Relaxed surfaces of CuS2B4As3 (I-4m2)

Miller indices refer to the conventional cell with roughly a = 3.3 Å, c = 24.9 Å. A slab's termination, or an adsorbate's site, needn't be the most stable one. Unless it was free, the lattice is the bulk crystal's, which may come from another functional.

A (1 1 10) slab (18 As, 24 B, 6 Cu and 12 S atoms), relaxed in r2SCAN:
60
Lattice="4.7364 0 0 0 17.1755 0 0 0 23.0858" pbc="T T F"
S 1.631 0.434 6.982
As 1.158 11.101 6.997
As 1.308 14.501 7.027
As 1.049 7.697 7.06
S 0.9 4.45 7.465
B 2.198 12.778 7.533
B 2.093 9.396 7.565
Cu 2 2.478 7.654
B 2.419 16.12 7.651
B 1.909 6.008 7.76
Cu 0.268 0.921 8.819
S 3.845 16.135 8.846
B 4.696 7.708 8.93
As 3.585 9.435 8.894
B 0.061 11.116 8.853
As 3.674 12.819 8.861
B 0.178 14.478 8.859
As 3.461 6.048 9.059
S 3.555 2.729 9.226
B 4.622 4.344 9.157
S 1.324 14.468 10.495
As 1.144 7.799 10.64
B 2.364 9.48 10.601
As 1.226 11.176 10.55
B 2.454 12.861 10.582
Cu 2.503 16.394 10.683
B 2.393 2.733 10.85
As 1.16 4.423 10.795
B 2.312 6.119 10.771
S 1.257 1.125 10.894
B 0.025 11.242 12.236
S 3.625 12.85 12.192
B 4.681 7.856 12.315
As 3.528 9.552 12.291
As 3.512 6.176 12.445
Cu 0.135 14.756 12.403
B 0.086 1.115 12.503
As 3.594 2.799 12.536
B 4.732 4.495 12.485
S 3.692 16.683 12.591
B 2.253 9.631 13.929
S 1.187 11.246 13.86
As 1.093 7.927 14.027
As 1.306 1.156 14.225
B 2.429 2.859 14.233
As 1.217 4.54 14.192
B 2.327 6.267 14.155
S 1.477 15.015 14.239
B 2.547 16.672 14.227
Cu 2.636 13.054 14.266
B 4.277 7.967 15.326
Cu 4.369 11.497 15.431
B 0.051 15.031 15.435
B 4.462 4.579 15.521
B 4.567 1.198 15.552
S 3.268 9.525 15.621
As 3.418 6.279 16.026
As 3.526 2.874 16.088
S 3.999 13.541 16.104
As 3.676 16.65 16.058

A (118) slab (36 As, 48 B, 12 Cu and 24 S atoms), relaxed in r2SCAN:
120
Lattice="4.7364 0 0 0 31.2745 0 0 0 25.4452" pbc="T T F"
As 3.818 5.96 7.102
As 3.439 2.406 7.226
As 0.914 18.227 7.399
B 4.487 4.158 7.614
S 1.472 10.78 7.9
S 4.107 26.237 7.918
S 3.346 30.426 7.88
B 4.323 0.754 8.036
S 0.819 14.927 7.954
B 1.811 16.549 8.14
B 1.584 20.099 8.12
Cu 1.866 12.921 8.348
As 3.947 23.082 8.287
Cu 4.401 28.404 8.281
As 1.167 7.549 8.468
B 2.449 5.969 8.734
B 2.232 9.357 8.683
B 0.394 21.281 8.716
B 0.203 24.823 8.721
As 1.265 4.271 8.922
As 3.489 19.985 9.023
B 2.364 2.556 9.082
B 4.556 18.23 9.205
As 1.139 0.901 9.32
As 3.368 16.593 9.447
Cu 2.713 27 9.635
B 2.306 30.476 9.563
Cu 0.118 11.417 9.695
B 4.544 14.916 9.655
S 1.257 28.854 9.782
S 3.672 9.442 9.899
S 3.472 13.284 9.866
S 1.63 25.004 9.906
B 2.727 23.357 10.128
B 0.059 7.797 10.222
As 3.57 6.161 10.439
As 1.354 21.791 10.472
B 0.001 4.485 10.605
As 3.531 2.8 10.78
B 2.433 20.122 10.786
As 1.113 18.487 10.902
B 4.708 1.135 11.007
B 2.261 16.809 11.15
As 3.572 30.709 11.189
As 1.097 15.12 11.298
B 0.077 29.014 11.398
B 2.309 13.437 11.49
Cu 2.415 9.923 11.748
S 1.164 11.824 11.717
Cu 0.273 25.512 11.721
S 3.706 27.412 11.667
S 1.23 7.994 11.827
S 3.777 23.616 11.829
B 2.369 6.377 12.109
B 0.156 22.051 12.142
As 1.156 4.703 12.286
As 3.642 20.372 12.4
B 2.328 3.03 12.457
B 0.012 18.687 12.606
As 1.156 1.34 12.662
As 3.524 17.023 12.783
B 2.38 30.95 12.839
B 4.696 15.333 12.988
As 1.274 29.266 13.045
As 3.524 13.66 13.159
B 0 11.986 13.336
B 2.524 27.587 13.304
S 3.598 10.369 13.618
S 1.409 26.022 13.617
S 3.532 6.539 13.728
Cu 0.046 8.44 13.697
Cu 2.641 24.125 13.724
S 1.338 22.225 13.778
B 4.677 4.926 13.955
B 2.446 20.624 14.047
As 3.465 3.243 14.147
B 4.63 1.553 14.295
As 1.204 18.928 14.257
B 2.34 17.228 14.438
As 3.481 31.15 14.543
As 1.162 15.563 14.665
B 0.065 29.516 14.659
B 2.369 13.878 14.84
As 1.202 12.202 15.006
As 3.722 27.847 14.973
B 2.427 10.566 15.223
B 0.359 26.281 15.318
S 1.304 8.921 15.546
S 3.998 24.633 15.539
S 1.103 5.079 15.579
S 3.625 20.784 15.664
B 2.175 3.447 15.79
Cu 2.486 6.946 15.751
Cu 0.345 22.637 15.811
B 4.674 19.161 15.882
As 0.999 1.77 15.998
As 3.507 17.462 16.126
B 2.187 0.133 16.24
B 4.732 15.807 16.363
As 1.12 29.652 16.423
As 3.634 14.092 16.523
B 0.081 12.394 16.711
B 2.572 24.815 16.724
B 2.762 28.357 16.729
B 4.6 9.006 16.762
As 3.535 10.814 16.977
Cu 4.234 5.442 17.097
Cu 2.032 21.234 17.164
As 1.579 26.555 17.158
B 4.179 1.814 17.306
B 3.952 29.539 17.325
B 1.955 17.608 17.409
S 3.187 3.436 17.491
S 3.841 7.583 17.546
S 1.739 23.401 17.527
S 0.978 19.212 17.566
B 2.119 14.205 17.831
As 3.282 0.136 18.046
As 1.071 15.957 18.219
As 1.45 12.403 18.343

A (101) slab (12 As, 16 B, 4 Cu and 8 S atoms), relaxed in r2SCAN with the first 16 atoms held:
40
Lattice="3.3491 0 0 -1.6746 12.5536 0 0 0 26.9075" pbc="T T F"
B 0 4.527 11.059
As 1.675 5.718 11.219
B 0 9.286 11.699
S 1.675 10.386 11.847
B 1.675 1.927 12.398
As 0 3.114 12.558
B 1.675 6.686 13.039
As 0 7.876 13.199
Cu 1.675 11.66 13.708
S 1.675 0.604 13.91
B 0 4.081 14.378
As 1.675 5.272 14.538
B 0 8.84 15.018
S 1.675 9.939 15.166
B 1.675 1.48 15.718
As 0 2.667 15.877
S 1.675 1.377 7.553
As 1.675 6.223 7.743
S 1.675 10.356 7.787
Cu 1.675 12.526 7.778
B 0 5.158 8.159
B 0 9.706 8.445
B 1.675 2.295 9.169
As 0 3.5 9.261
B 1.675 7.116 9.693
As 0 8.299 9.859
Cu 1.675 12.145 10.584
S 1.675 1.047 10.681
B 1.675 6.256 16.39
As 0 7.465 16.597
S 1.675 0.102 17.076
Cu 1.675 11.111 17.122
B 0 3.587 17.72
As 1.675 4.764 17.895
B 1.675 1.29 18.505
B 0 8.456 18.473
S 1.675 9.533 18.735
As 0 2.129 19.312
B 1.675 6.078 19.393
As 0 6.987 20.055
